Relaxed point defects in BiSm3O6 (Ia-3)

Each is one defect in a periodic cell, named by the atoms that it adds and removes. Nearby atoms may have rearranged, and its site needn't be the most stable one. Unless it was free, the lattice is the bulk crystal's, which may come from another functional.

Sm in place of one O atom (Bi8O47Sm25, charge +1), loosely relaxed in r2SCAN:
80
Lattice="0 0 -10.975 0 10.975 0 10.975 0 0" pbc="T T T"
Sm 2.718 10.632 -10.974
Sm 8.2 0.331 -10.948
Sm 2.74 5.16 -10.928
Sm 0.013 8.206 -10.624
O 4.082 1.333 -9.864
O 7.033 4.258 -9.863
O 9.3 9.631 -9.769
O 1.079 3.967 -9.686
O 1.663 6.823 -9.738
O 6.769 7.296 -9.691
O 4.247 9.243 -9.732
O 9.679 1.671 -9.645
O 4.259 4.463 -9.379
O 9.698 6.626 -9.372
O 1.28 9.73 -9.345
O 6.7 1.329 -9.199
Bi 2.13 2.091 -8.667
Sm 5.877 5.773 -8.308
Sm 5.251 10.609 -8.321
Sm 10.629 10.966 -8.266
Sm 5 2.731 -8.151
Bi 8.353 2.769 -8.237
Sm 0.344 5.46 -8.156
Bi 2.656 8.196 -8.206
Bi 8.38 8.199 -8.191
O 9.599 4.336 -7.059
O 4.17 6.708 -7.128
O 6.894 9.693 -7.147
O 1.161 0.992 -6.866
O 6.406 3.876 -6.778
O 1.177 7.155 -6.796
O 9.856 9.38 -6.786
O 9.263 1.365 -6.743
O 3.952 9.689 -6.652
O 7.103 6.778 -6.623
O 1.455 4.226 -6.513
Sm -0.001 2.744 -5.763
Sm 5.49 8.216 -5.774
Sm 2.732 5.787 -5.506
Sm 8.249 10.638 -5.505
Sm 2.773 0.304 -5.448
Sm 8.204 5.162 -5.439
Sm 0.024 8.244 -5.126
Sm 5.55 2.764 -4.851
O 7.192 1.287 -4.256
O 3.893 4.225 -4.282
O 9.333 6.807 -4.313
O 1.677 9.651 -4.277
O 6.719 9.321 -4.176
O 1.178 1.642 -4.108
O 9.793 3.858 -4.137
O 4.28 7.178 -4.147
O 1.318 6.655 -3.863
O 9.683 9.812 -3.871
O 4.199 1.192 -3.843
O 6.862 4.298 -3.739
Bi 2.671 2.768 -2.754
Sm 5.127 5.565 -2.754
Sm 5.853 10.917 -2.766
Bi 8.361 2.711 -2.738
Sm 10.662 5.484 -2.742
Bi 2.723 8.213 -2.719
Bi 8.283 8.244 -2.747
Sm 0.358 10.958 -2.725
O 6.828 6.693 -1.657
O 4.164 9.788 -1.663
O 1.304 4.281 -1.613
O 9.684 1.098 -1.536
O 6.73 1.574 -1.363
O 4.273 3.934 -1.374
O 9.838 7.109 -1.335
O 1.178 9.364 -1.28
O 1.688 1.33 -1.224
O 9.347 4.14 -1.167
O 3.857 6.796 -1.169
O 7.129 9.677 -1.184
Sm 5.495 8.236 -0.409
Sm 0.029 2.708 -0.316
Sm 5.611 2.874 -0.007
Sm 8.267 5.848 -0.031

Sm in place of one O atom (Bi8O47Sm25, charge +3), loosely relaxed in r2SCAN:
80
Lattice="0 0 -10.975 0 10.975 0 10.975 0 0" pbc="T T T"
Sm 8.24 0.31 -10.961
Sm 2.733 5.17 -10.897
Sm 10.973 8.228 -10.651
O 4.167 1.218 -9.808
O 6.869 4.201 -9.844
O 1.063 4.077 -9.74
O 1.7 6.912 -9.692
O 6.751 7.292 -9.685
O 4.207 9.107 -9.711
O 9.316 9.627 -9.744
O 9.818 1.664 -9.62
O 9.68 6.604 -9.432
O 1.287 9.868 -9.412
O 4.176 4.242 -9.257
O 6.843 1.23 -9.233
Sm 5.267 10.533 -8.46
Bi 8.521 2.759 -8.278
Sm 5.793 5.825 -8.305
Bi 2.275 2.402 -8.18
Sm 5.352 2.725 -8.227
Sm 0.29 5.498 -8.219
Bi 8.378 8.187 -8.194
Bi 2.572 8.275 -8.175
Sm 10.656 10.934 -8.23
O 4.09 6.808 -7.193
O 6.928 9.688 -7.195
O 9.625 4.33 -7.034
O 1.221 0.972 -6.834
O 1.127 7.066 -6.774
O 9.873 9.377 -6.782
O 9.293 1.387 -6.742
O 6.382 3.91 -6.703
O 1.558 4.023 -6.737
O 4.069 9.91 -6.659
O 7.033 6.764 -6.643
Sm 5.48 8.265 -5.794
Sm 10.932 2.732 -5.721
Sm 2.731 5.79 -5.54
Sm 8.251 10.621 -5.503
Sm 8.178 5.174 -5.433
Sm 2.731 0.253 -5.334
Sm 10.972 8.213 -5.114
Sm 5.534 2.837 -4.818
O 7.158 1.291 -4.323
O 3.821 4.228 -4.264
O 9.299 6.809 -4.302
O 1.642 9.623 -4.262
O 4.245 7.152 -4.223
O 6.717 9.323 -4.205
O 1.137 1.636 -4.077
O 9.794 3.897 -4.149
O 4.208 1.206 -3.874
O 1.31 6.616 -3.898
O 9.67 9.811 -3.856
O 6.822 4.287 -3.714
Sm 5.09 5.589 -2.76
Sm 5.86 10.907 -2.8
Bi 8.378 2.688 -2.743
Bi 2.642 2.791 -2.735
Sm 10.642 5.505 -2.733
Bi 2.702 8.188 -2.719
Bi 8.274 8.237 -2.733
Sm 0.326 10.951 -2.687
O 6.805 6.683 -1.661
O 4.166 9.777 -1.686
O 1.324 4.322 -1.626
O 9.697 1.141 -1.531
O 6.753 1.569 -1.413
O 4.245 3.943 -1.371
O 9.793 7.115 -1.322
O 1.192 9.342 -1.298
O 1.686 1.349 -1.154
O 9.319 4.124 -1.176
O 3.837 6.79 -1.178
O 7.121 9.688 -1.176
Sm 5.494 8.218 -0.439
Sm 0.052 2.776 -0.318
Sm 5.519 2.76 -0.094
Sm 8.21 5.803 -0.033
Sm 2.763 10.649 -0.033

Sm in place of one O atom (Bi8O47Sm25, charge +5), loosely relaxed in r2SCAN:
80
Lattice="0 0 -10.975 0 10.975 0 10.975 0 0" pbc="T T T"
Sm 2.765 5.186 -10.938
Sm 10.936 8.195 -10.663
O 6.74 4.122 -9.821
O 4.105 1.238 -9.72
O 1.679 6.841 -9.681
O 6.753 7.305 -9.65
O 4.148 9.054 -9.73
O 9.311 9.6 -9.721
O 9.88 1.639 -9.596
O 1.229 3.699 -9.499
O 9.695 6.52 -9.452
O 1.264 9.824 -9.445
O 6.867 1.149 -9.292
O 4.114 4.293 -9.232
Sm 5.327 10.467 -8.548
Sm 5.597 2.778 -8.36
Sm 5.733 5.882 -8.267
Bi 8.633 2.702 -8.236
Sm 0.302 5.527 -8.199
Bi 8.398 8.17 -8.159
Bi 2.545 8.289 -8.207
Sm 10.697 10.9 -8.22
Bi 2.506 2.811 -8.1
O 4.066 6.894 -7.173
O 6.972 9.663 -7.21
O 1.326 1.221 -7.097
O 9.648 4.308 -7.062
O 1.069 7.064 -6.774
O 9.899 9.396 -6.756
O 9.361 1.376 -6.715
O 6.329 3.901 -6.669
O 1.623 4.141 -6.656
O 4.138 10.083 -6.704
O 6.991 6.763 -6.605
Sm 5.479 8.327 -5.796
Sm 10.957 2.763 -5.72
Sm 2.74 5.895 -5.479
Sm 8.262 10.619 -5.482
Sm 2.654 0.249 -5.382
Sm 8.171 5.173 -5.426
Sm 10.936 8.193 -5.09
Sm 5.551 2.861 -4.802
O 7.146 1.297 -4.334
O 3.828 4.259 -4.307
O 9.28 6.784 -4.289
O 1.649 9.61 -4.306
O 1.09 1.57 -4.154
O 4.266 7.204 -4.196
O 6.716 9.349 -4.212
O 9.798 3.896 -4.147
O 4.122 1.232 -3.928
O 1.298 6.635 -3.835
O 9.655 9.784 -3.826
O 6.833 4.273 -3.691
Bi 2.583 2.826 -2.808
Sm 5.095 5.598 -2.773
Sm 5.827 10.901 -2.824
Bi 8.375 2.676 -2.749
Sm 10.612 5.504 -2.702
Bi 2.702 8.204 -2.705
Bi 8.24 8.218 -2.73
Sm 0.318 10.924 -2.704
O 4.161 9.79 -1.663
O 6.782 6.658 -1.631
O 9.732 1.138 -1.516
O 1.272 4.347 -1.5
O 6.737 1.553 -1.439
O 4.182 3.897 -1.444
O 9.728 7.094 -1.305
O 1.173 9.331 -1.298
O 1.727 1.366 -1.204
O 3.834 6.764 -1.179
O 7.098 9.685 -1.192
O 9.306 4.093 -1.138
Sm 0.038 2.717 -0.352
Sm 5.495 8.204 -0.44
Sm 5.399 2.658 -0.18
Sm 8.248 0.27 -0.007
Sm 8.174 5.767 -0.019
Sm 2.737 10.63 -0.039

Sm in place of one O atom (Bi8O47Sm25, charge -1, atomic moments summing to 1.2 μB), loosely relaxed in r2SCAN:
80
Lattice="0 0 -10.975 0 10.975 0 10.975 0 0" pbc="T T T"
Sm 8.253 0.28 -10.969
Sm 5.447 2.683 -10.956
Sm 8.254 5.803 -10.95
Sm 2.768 5.148 -10.888
Sm 10.974 8.241 -10.624
O 4.083 1.201 -9.847
O 1.102 4.143 -9.832
O 6.89 4.155 -9.816
O 9.335 9.612 -9.764
O 9.851 1.479 -9.699
O 1.707 6.908 -9.715
O 6.699 7.202 -9.703
O 4.144 9.106 -9.736
O 6.771 0.988 -9.477
O 9.682 6.706 -9.379
O 1.274 9.848 -9.392
O 4.204 4.202 -9.293
Bi 8.738 3.229 -8.661
Sm 5.253 10.552 -8.431
Sm 0.279 5.447 -8.255
Sm 5.708 5.735 -8.26
Sm 10.646 0.022 -8.171
Bi 2.592 2.426 -8.166
Bi 8.32 8.225 -8.199
Bi 2.561 8.28 -8.169
Sm 5.74 2.599 -8.112
O 4.062 6.791 -7.155
O 6.892 9.72 -7.127
O 1.332 0.983 -6.881
O 9.656 4.441 -6.9
O 1.098 7.081 -6.779
O 9.816 9.312 -6.796
O 1.571 4.114 -6.719
O 7.072 6.848 -6.654
O 6.257 4.215 -6.604
O 3.992 9.749 -6.642
O 9.525 1.262 -6.544
Sm 5.492 8.252 -5.782
Sm 10.967 2.739 -5.742
Sm 2.7 5.776 -5.549
Sm 8.245 10.704 -5.523
Sm 2.778 0.245 -5.387
Sm 8.124 5.172 -5.446
Sm 10.936 8.207 -5.124
Sm 5.494 2.802 -4.901
O 7.155 1.308 -4.26
O 9.287 6.806 -4.286
O 1.622 9.626 -4.292
O 3.769 4.21 -4.243
O 4.253 7.149 -4.186
O 6.693 9.306 -4.159
O 1.183 1.636 -4.089
O 9.783 3.867 -4.128
O 4.202 1.175 -3.861
O 1.29 6.629 -3.895
O 9.646 9.8 -3.844
O 6.789 4.302 -3.737
Sm 5.091 5.54 -2.756
Sm 5.85 10.925 -2.778
Sm 0.313 0.013 -2.718
Bi 8.311 2.709 -2.737
Bi 2.653 2.773 -2.708
Sm 10.618 5.485 -2.74
Bi 2.695 8.198 -2.729
Bi 8.244 8.231 -2.733
O 1.334 4.317 -1.679
O 4.135 9.784 -1.683
O 9.671 1.19 -1.626
O 6.798 6.65 -1.643
O 6.714 1.559 -1.404
O 4.256 3.93 -1.354
O 9.799 7.107 -1.299
O 1.152 9.356 -1.32
O 9.321 4.175 -1.213
O 3.828 6.804 -1.198
O 7.101 9.637 -1.191
O 1.622 1.34 -1.143
Sm 5.477 8.202 -0.411
Sm 10.969 2.815 -0.256
Sm 2.719 10.655 -0.004

Sm in place of one O atom (Bi8O47Sm25, charge +2, atomic moments summing to 0.4 μB), loosely relaxed in r2SCAN:
80
Lattice="0 0 -10.975 0 10.975 0 10.975 0 0" pbc="T T T"
Sm 8.207 0.329 -10.954
Sm 2.749 5.169 -10.924
Sm 0.007 8.209 -10.63
O 7.001 4.248 -9.86
O 4.054 1.285 -9.802
O 9.293 9.627 -9.758
O 1.116 3.962 -9.663
O 1.685 6.844 -9.718
O 6.779 7.31 -9.689
O 4.25 9.196 -9.747
O 9.667 1.689 -9.639
O 4.255 4.405 -9.351
O 9.71 6.609 -9.395
O 1.278 9.765 -9.365
O 6.674 1.342 -9.186
Bi 2.084 2.112 -8.67
Sm 5.28 10.561 -8.394
Sm 5.868 5.797 -8.308
Sm 10.615 10.964 -8.26
Bi 8.351 2.772 -8.236
Sm 0.34 5.465 -8.151
Bi 2.623 8.223 -8.204
Bi 8.403 8.179 -8.184
Sm 4.979 2.746 -8.123
O 4.153 6.749 -7.156
O 6.922 9.683 -7.185
O 9.592 4.341 -7.056
O 1.188 0.985 -6.88
O 6.362 3.883 -6.754
O 1.168 7.146 -6.796
O 9.869 9.38 -6.78
O 9.267 1.366 -6.746
O 4.012 9.822 -6.672
O 7.08 6.775 -6.616
O 1.468 4.202 -6.533
Sm 10.968 2.744 -5.759
Sm 5.487 8.243 -5.785
Sm 2.735 5.786 -5.518
Sm 8.261 10.63 -5.506
Sm 2.734 0.292 -5.395
Sm 8.205 5.172 -5.431
Sm 0.019 8.233 -5.12
Sm 5.576 2.796 -4.824
O 7.194 1.286 -4.271
O 3.894 4.23 -4.282
O 9.333 6.803 -4.31
O 1.676 9.646 -4.277
O 4.281 7.184 -4.162
O 6.721 9.329 -4.192
O 1.163 1.632 -4.101
O 9.797 3.865 -4.135
O 4.203 1.204 -3.866
O 1.326 6.645 -3.871
O 9.684 9.808 -3.867
O 6.864 4.285 -3.717
Sm 5.122 5.568 -2.752
Sm 5.858 10.917 -2.779
Bi 8.381 2.706 -2.736
Bi 2.662 2.78 -2.749
Sm 10.667 5.488 -2.737
Bi 2.728 8.196 -2.725
Bi 8.285 8.24 -2.747
Sm 0.345 10.952 -2.712
O 6.831 6.684 -1.663
O 4.17 9.782 -1.678
O 1.314 4.293 -1.59
O 9.694 1.1 -1.518
O 6.734 1.576 -1.367
O 4.271 3.921 -1.363
O 9.831 7.112 -1.337
O 1.179 9.355 -1.287
O 1.697 1.336 -1.217
O 9.352 4.132 -1.169
O 3.856 6.787 -1.177
O 7.132 9.683 -1.191
Sm 5.509 8.225 -0.433
Sm 0.031 2.713 -0.311
Sm 5.598 2.837 -0.003
Sm 8.262 5.834 -0.034
Sm 2.724 10.618 -0.027

Sm in place of one O atom (Bi8O47Sm25, charge +4, atomic moments summing to 0.5 μB), loosely relaxed in r2SCAN:
80
Lattice="0 0 -10.975 0 10.975 0 10.975 0 0" pbc="T T T"
Sm 8.253 0.286 -10.971
Sm 2.739 5.176 -10.93
Sm 10.952 8.209 -10.656
O 4.141 1.231 -9.783
O 6.775 4.152 -9.812
O 1.676 6.859 -9.698
O 6.743 7.288 -9.669
O 4.195 9.101 -9.715
O 9.324 9.617 -9.737
O 9.9 1.64 -9.6
O 1.137 3.884 -9.609
O 9.675 6.565 -9.431
O 1.285 9.838 -9.42
O 6.876 1.175 -9.261
O 4.121 4.24 -9.218
Sm 5.258 10.538 -8.464
Sm 5.541 2.75 -8.283
Bi 8.62 2.725 -8.259
Sm 5.766 5.856 -8.274
Bi 2.42 2.681 -8.205
Sm 0.296 5.537 -8.205
Bi 8.369 8.188 -8.179
Bi 2.576 8.277 -8.191
Sm 10.687 10.894 -8.207
O 4.084 6.833 -7.168
O 6.925 9.686 -7.195
O 9.659 4.31 -7.054
O 1.287 1.123 -6.998
O 1.105 7.085 -6.768
O 9.866 9.376 -6.761
O 9.34 1.381 -6.721
O 6.415 3.922 -6.688
O 1.618 4.094 -6.71
O 4.042 9.921 -6.681
O 7.029 6.773 -6.628
Sm 5.477 8.291 -5.788
Sm 10.972 2.743 -5.723
Sm 2.732 5.847 -5.5
Sm 8.246 10.623 -5.487
Sm 2.692 0.268 -5.38
Sm 8.189 5.173 -5.434
Sm 10.95 8.21 -5.095
Sm 5.516 2.833 -4.85
O 7.136 1.298 -4.329
O 3.823 4.241 -4.282
O 9.293 6.799 -4.289
O 1.644 9.631 -4.288
O 9.804 3.89 -4.151
O 4.255 7.172 -4.202
O 6.711 9.342 -4.207
O 1.116 1.59 -4.12
O 4.148 1.22 -3.877
O 1.301 6.634 -3.857
O 9.653 9.798 -3.835
O 6.824 4.277 -3.728
Bi 8.358 2.687 -2.764
Bi 2.618 2.801 -2.781
Sm 5.097 5.585 -2.769
Sm 5.838 10.904 -2.81
Sm 10.621 5.509 -2.716
Bi 2.699 8.202 -2.716
Bi 8.249 8.223 -2.728
Sm 0.316 10.933 -2.693
O 4.162 9.781 -1.671
O 1.289 4.345 -1.555
O 6.79 6.665 -1.64
O 9.709 1.147 -1.533
O 6.746 1.558 -1.424
O 4.205 3.912 -1.406
O 9.745 7.105 -1.306
O 1.183 9.333 -1.296
O 1.703 1.357 -1.175
O 9.299 4.115 -1.163
O 3.834 6.775 -1.178
O 7.113 9.688 -1.183
Sm 0.031 2.751 -0.361
Sm 5.494 8.214 -0.437
Sm 5.446 2.693 -0.141
Sm 8.179 5.779 -0.018
Sm 2.751 10.635 -0.037

Sm in place of one O atom (Bi8O47Sm25, charge -2, atomic moments summing to 0.5 μB), loosely relaxed in r2SCAN:
80
Lattice="0 0 -10.975 0 10.975 0 10.975 0 0" pbc="T T T"
Sm 8.229 0.263 -10.943
Sm 2.786 5.118 -10.855
Sm 8.283 5.809 -10.939
Sm 2.691 10.681 -10.93
Sm 0.007 8.176 -10.611
O 4.24 1.342 -10.291
O 1.091 4.126 -9.845
O 9.298 9.556 -9.778
O 9.833 1.399 -9.724
O 6.996 4.217 -9.746
O 1.741 6.865 -9.672
O 6.741 7.261 -9.713
O 4.209 9.158 -9.733
O 6.757 1.052 -9.436
O 4.376 4.387 -9.425
O 1.197 9.688 -9.388
O 9.699 6.661 -9.343
Bi 8.737 3.163 -8.571
Bi 2.654 1.765 -8.381
Sm 5.201 10.595 -8.423
Sm 5.719 5.837 -8.269
Sm 10.672 0.004 -8.19
Sm 5.649 2.696 -8.219
Sm 0.332 5.386 -8.201
Bi 8.35 8.214 -8.19
Bi 2.558 8.283 -8.155
O 4.082 6.803 -7.106
O 6.866 9.719 -7.148
O 9.593 4.47 -6.895
O 1.112 7.18 -6.791
O 9.805 9.34 -6.784
O 1.203 0.952 -6.74
O 9.458 1.311 -6.631
O 6.159 4.187 -6.642
O 7.087 6.837 -6.625
O 1.419 4.303 -6.474
O 4.044 9.726 -6.548
Sm 0.015 2.747 -5.743
Sm 5.51 8.253 -5.745
Sm 8.236 10.729 -5.569
Sm 2.681 5.812 -5.501
Sm 2.767 0.216 -5.39
Sm 8.109 5.171 -5.43
Sm 10.926 8.225 -5.115
Sm 5.477 2.81 -4.881
O 7.124 1.301 -4.294
O 9.269 6.809 -4.282
O 1.609 9.63 -4.27
O 3.776 4.219 -4.232
O 9.775 3.881 -4.138
O 4.26 7.203 -4.132
O 6.724 9.314 -4.139
O 1.17 1.663 -4.038
O 4.208 1.159 -3.902
O 1.262 6.666 -3.867
O 9.634 9.825 -3.865
O 6.777 4.283 -3.726
Bi 8.362 2.669 -2.764
Sm 10.629 5.461 -2.752
Sm 5.09 5.578 -2.764
Sm 5.838 10.924 -2.776
Sm 0.309 0.007 -2.701
Bi 2.641 2.744 -2.673
Bi 2.687 8.22 -2.683
Bi 8.259 8.249 -2.729
O 1.318 4.269 -1.7
O 4.127 9.776 -1.687
O 9.649 1.148 -1.618
O 6.812 6.652 -1.639
O 6.774 1.552 -1.448
O 4.26 3.982 -1.402
O 9.811 7.061 -1.306
O 1.13 9.359 -1.293
O 9.286 4.134 -1.208
O 3.822 6.811 -1.178
O 7.085 9.64 -1.196
O 1.574 1.32 -1.142
Sm 5.475 8.212 -0.419
Sm 10.956 2.783 -0.21
Sm 5.594 2.843 -0.124

Bi in place of one O atom (Bi9O47Sm24, charge +1), loosely relaxed in r2SCAN:
80
Lattice="0 0 -10.975 0 10.975 0 10.975 0 0" pbc="T T T"
Sm 2.746 10.613 -10.971
Sm 10.97 8.253 -10.681
Sm 5.481 2.734 -10.628
O 1.021 4.084 -9.755
O 7.105 4.183 -9.807
O 9.372 9.644 -9.776
O 3.999 1.144 -9.672
O 1.647 6.915 -9.716
O 4.18 9.085 -9.716
O 9.78 1.707 -9.614
O 6.695 7.202 -9.62
O 6.924 0.954 -9.53
O 4.07 4.505 -9.544
O 9.682 6.659 -9.452
O 1.28 9.832 -9.401
Sm 5.374 10.538 -8.519
Bi 2.42 2.784 -8.406
Bi 8.261 2.62 -8.296
Sm 5.738 5.532 -8.282
Sm 0.235 5.539 -8.22
Bi 8.311 8.142 -8.181
Bi 2.624 8.256 -8.188
Sm 10.643 10.947 -8.226
Bi 5.162 2.413 -7.477
O 9.548 4.265 -7.16
O 4.108 6.737 -7.164
O 6.942 9.668 -7.155
O 1.35 1.175 -7.099
O 1.579 4.128 -6.781
O 1.117 7.057 -6.75
O 9.869 9.381 -6.766
O 9.349 1.316 -6.701
O 7.094 6.775 -6.687
O 4.045 9.841 -6.727
O 6.325 4.028 -6.443
Sm 10.945 2.736 -5.822
Sm 5.492 8.235 -5.842
Sm 2.77 0.34 -5.477
Sm 8.19 5.145 -5.464
Sm 2.748 5.79 -5.515
Sm 8.24 10.641 -5.481
Sm 0.01 8.241 -5.126
Sm 5.567 2.83 -4.581
O 9.34 6.801 -4.358
O 1.659 9.704 -4.386
O 7.238 1.307 -4.201
O 1.173 1.633 -4.18
O 9.821 3.897 -4.205
O 3.772 4.214 -4.18
O 4.306 7.107 -4.227
O 6.664 9.358 -4.208
O 4.202 1.123 -3.867
O 1.356 6.69 -3.843
O 9.658 9.791 -3.812
O 6.891 4.406 -3.647
Sm 0.377 0.008 -2.756
Sm 10.637 5.509 -2.78
Bi 8.234 8.199 -2.787
Bi 2.777 8.274 -2.803
Bi 8.326 2.738 -2.671
Bi 2.699 2.762 -2.668
Sm 5.097 5.554 -2.698
Sm 5.866 10.932 -2.726
O 1.304 4.27 -1.707
O 9.742 1.206 -1.637
O 6.778 6.673 -1.602
O 4.209 9.807 -1.604
O 6.699 1.668 -1.352
O 9.783 7.155 -1.375
O 1.219 9.328 -1.365
O 4.282 3.846 -1.33
O 9.386 4.209 -1.176
O 3.808 6.865 -1.25
O 7.147 9.62 -1.207
O 1.639 1.319 -1.104
Sm 10.971 2.783 -0.35
Sm 5.498 8.195 -0.394
Sm 8.31 0.255 -0.091
Sm 2.677 5.269 -0.051
Sm 8.222 5.824 -0.014

Bi in place of one O atom (Bi9O47Sm24, charge +3), loosely relaxed in r2SCAN:
80
Lattice="0 0 -10.975 0 10.975 0 10.975 0 0" pbc="T T T"
Sm 2.772 5.142 -10.922
Sm 5.627 2.686 -10.766
Sm 0.034 8.216 -10.672
O 7.062 4.208 -9.808
O 9.371 9.611 -9.795
O 1.053 4.051 -9.709
O 1.729 6.878 -9.674
O 6.74 7.279 -9.678
O 4.212 9.128 -9.721
O 6.956 0.984 -9.555
O 4.025 1.247 -9.639
O 9.809 1.731 -9.6
O 9.706 6.64 -9.452
O 1.282 9.849 -9.401
O 4.221 4.113 -9.116
Sm 5.402 10.569 -8.544
Bi 2.094 2.559 -8.354
Bi 8.288 2.636 -8.292
Sm 5.844 5.722 -8.276
Sm 0.233 5.537 -8.193
Bi 8.356 8.181 -8.199
Bi 2.621 8.284 -8.197
Sm 10.596 10.912 -8.236
Bi 4.921 2.563 -7.734
O 4.124 6.794 -7.2
O 6.967 9.699 -7.173
O 9.531 4.266 -7.13
O 1.216 1.057 -6.958
O 1.524 4.037 -6.779
O 1.147 7.056 -6.763
O 9.871 9.353 -6.771
O 9.297 1.32 -6.714
O 7.085 6.808 -6.668
O 4.135 10.019 -6.699
O 6.236 4.038 -6.641
Sm 5.483 8.298 -5.83
Sm 10.873 2.72 -5.749
Sm 8.187 5.184 -5.459
Sm 2.763 5.793 -5.531
Sm 8.266 10.618 -5.468
Sm 2.714 0.294 -5.405
Sm 0.02 8.221 -5.119
Sm 5.553 2.872 -4.751
O 9.354 6.783 -4.358
O 7.177 1.325 -4.307
O 1.679 9.661 -4.308
O 9.789 3.914 -4.176
O 3.785 4.213 -4.186
O 4.277 7.132 -4.23
O 6.687 9.354 -4.216
O 1.183 1.678 -4.1
O 4.197 1.199 -3.932
O 1.357 6.648 -3.888
O 9.685 9.79 -3.813
O 6.824 4.356 -3.719
Sm 10.666 5.518 -2.763
Bi 8.243 8.205 -2.784
Sm 5.847 10.939 -2.794
Bi 8.326 2.734 -2.728
Bi 2.706 2.759 -2.671
Sm 5.085 5.563 -2.699
Bi 2.74 8.218 -2.747
Sm 0.37 10.973 -2.718
O 4.18 9.808 -1.656
O 9.739 1.225 -1.646
O 1.368 4.343 -1.596
O 6.785 6.676 -1.64
O 6.733 1.609 -1.416
O 9.802 7.152 -1.371
O 1.228 9.356 -1.317
O 7.141 9.638 -1.253
O 4.323 3.898 -1.221
O 9.353 4.191 -1.21
O 3.809 6.794 -1.165
O 1.648 1.347 -1.096
Sm 10.955 2.796 -0.362
Sm 5.497 8.219 -0.435
Sm 8.332 0.226 -0.128
Sm 8.233 5.841 -0.038
Sm 2.75 10.638 -0.003

Bi in place of one O atom (Bi9O47Sm24, charge +5), loosely relaxed in r2SCAN:
80
Lattice="0 0 -10.975 0 10.975 0 10.975 0 0" pbc="T T T"
Sm 2.726 10.614 -10.965
Sm 5.453 2.868 -10.685
Sm 10.906 8.289 -10.642
O 6.996 4.273 -9.784
O 4.074 8.961 -9.836
O 1.663 6.911 -9.696
O 3.945 1.288 -9.603
O 9.713 1.671 -9.635
O 1.188 3.811 -9.562
O 9.73 6.62 -9.478
O 6.687 7.392 -9.525
O 9.101 9.562 -9.528
O 1.183 9.891 -9.43
O 4.082 4.371 -9.309
O 6.619 0.851 -9.174
Sm 6.097 9.518 -8.98
Bi 2.578 8.314 -8.264
Sm 10.619 0.097 -8.207
Bi 2.546 3.015 -8.16
Sm 0.272 5.553 -8.216
Sm 5.773 5.583 -8.197
Bi 8.285 2.844 -8.133
Bi 8.68 8.054 -7.895
Bi 5.04 1.184 -7.795
O 4.088 6.915 -7.194
O 4.463 10.218 -7.176
O 1.348 1.294 -7.132
O 9.561 4.335 -7.127
O 7.153 9.5 -7.057
O 6.536 3.781 -6.803
O 1.041 7.097 -6.787
O 1.551 4.236 -6.667
O 9.972 9.49 -6.694
O 9.3 1.429 -6.642
O 6.918 6.704 -6.482
Sm 5.527 8.28 -5.758
Sm 10.936 2.78 -5.744
Sm 2.727 5.914 -5.503
Sm 2.611 0.292 -5.445
Sm 8.168 5.161 -5.396
Sm 8.29 10.677 -5.381
Sm 10.964 8.21 -5.067
Sm 5.572 2.844 -4.965
O 3.827 4.209 -4.352
O 1.658 9.647 -4.362
O 9.257 6.831 -4.255
O 7.178 1.362 -4.204
O 1.19 1.59 -4.19
O 4.265 7.186 -4.189
O 4.219 1.126 -4.142
O 9.773 3.874 -4.119
O 6.665 9.433 -4.14
O 1.296 6.642 -3.857
O 6.79 4.275 -3.767
O 9.665 9.781 -3.775
Sm 5.065 5.488 -2.799
Sm 5.809 0.025 -2.719
Bi 2.677 2.776 -2.706
Bi 8.26 2.76 -2.664
Sm 10.622 5.495 -2.708
Bi 2.677 8.22 -2.748
Bi 8.253 8.23 -2.728
Sm 0.348 10.974 -2.705
O 6.753 6.611 -1.66
O 4.129 9.779 -1.691
O 9.691 1.16 -1.571
O 1.32 4.257 -1.621
O 4.251 3.859 -1.304
O 3.727 6.722 -1.306
O 9.769 7.179 -1.344
O 1.169 9.373 -1.297
O 1.689 1.351 -1.165
O 6.691 1.657 -1.206
O 9.373 4.205 -1.101
O 6.985 9.701 -0.998
Sm 5.365 8.104 -0.612
Sm 10.949 2.722 -0.317
Sm 8.239 0.363 -0.016
Sm 2.717 5.196 -0.004
Sm 8.201 5.854 -0.009
